Relaxed structures: Fm-3m MgO(100) on P42/ncm AuI(001)

2 cells of MgO(100) on 1 of AuI(001), with [010] along [100]; the film is strained by +2.2% and +2.2% in the plane and −1.0% along its normal. The learned potential PET-MAD placed the film on the substrate, for up to three pairs of terminations. DFT then relaxed up to 6 Å on each side of the interface, with the rest of the substrate held and the rest of the film rigid, and the same atoms of each slab alone.

The interface (6 Au, 6 I, 18 Mg and 18 O atoms), relaxed in r2SCAN+rVV10:
48
Lattice="4.2777 0 0 0 4.2777 0 0 0 51.2" pbc="T T F"
I 0 2.143 6.588
Au 1.066 1.072 8.752
Au 3.212 3.21 8.753
I 2.139 0 10.913
I 0 2.139 13.62
Au 3.208 1.069 15.766
Au 1.069 3.208 15.766
I 2.139 0 17.913
I 0.017 2.14 20.642
Au 1.098 1.077 22.79
Au 3.234 3.219 22.79
I 2.18 0.023 24.943
O 1.141 1.111 27.992
Mg 3.285 1.116 28.029
Mg 1.136 3.244 28.029
O 3.28 3.249 27.992
Mg 1.142 1.11 30.086
O 3.281 1.111 30.09
O 1.141 3.249 30.09
Mg 3.279 3.251 30.086
O 1.142 1.111 32.163
Mg 3.281 1.111 32.165
Mg 1.141 3.25 32.165
O 3.28 3.25 32.163
Mg 1.142 1.111 34.239
O 3.28 1.111 34.239
O 1.142 3.25 34.239
Mg 3.28 3.25 34.239
O 1.142 1.111 36.311
Mg 3.28 1.111 36.311
Mg 1.142 3.25 36.311
O 3.28 3.25 36.311
Mg 1.142 1.111 38.383
O 3.28 1.111 38.383
O 1.142 3.25 38.383
Mg 3.28 3.25 38.383
O 1.14 1.109 40.443
O 3.279 3.248 40.443
Mg 3.278 1.11 40.458
Mg 1.139 3.248 40.458
Mg 1.141 1.109 42.531
O 3.278 1.109 42.513
O 1.139 3.248 42.513
Mg 3.28 3.248 42.531
O 1.141 1.108 44.617
Mg 3.28 1.108 44.594
Mg 1.141 3.247 44.594
O 3.28 3.247 44.617

The strained slab of Fm-3m MgO(100) alone (18 Mg and 18 O atoms), relaxed in r2SCAN+rVV10:
36
Lattice="4.2777 0 0 0 4.2777 0 0 0 30.24" pbc="T T F"
O 1.147 1.114 6.799
Mg 3.285 1.114 6.842
Mg 1.147 3.253 6.842
O 3.285 3.253 6.799
Mg 1.147 1.114 8.895
O 3.285 1.114 8.902
O 1.147 3.253 8.902
Mg 3.285 3.253 8.895
O 1.147 1.114 10.973
Mg 3.285 1.114 10.974
Mg 1.147 3.253 10.974
O 3.285 3.253 10.973
Mg 1.147 1.114 13.048
O 3.285 1.114 13.048
O 1.147 3.253 13.048
Mg 3.285 3.253 13.048
O 1.147 1.114 15.12
Mg 3.285 1.114 15.12
Mg 1.147 3.253 15.12
O 3.285 3.253 15.12
Mg 1.147 1.114 17.192
O 3.285 1.114 17.192
O 1.147 3.253 17.192
Mg 3.285 3.253 17.192
O 1.145 1.113 19.252
Mg 3.283 1.113 19.267
Mg 1.145 3.252 19.267
O 3.284 3.251 19.252
Mg 1.147 1.113 21.34
O 3.283 1.112 21.322
O 1.145 3.251 21.322
Mg 3.285 3.252 21.34
O 1.146 1.111 23.425
Mg 3.285 1.111 23.403
Mg 1.147 3.25 23.403
O 3.285 3.25 23.425
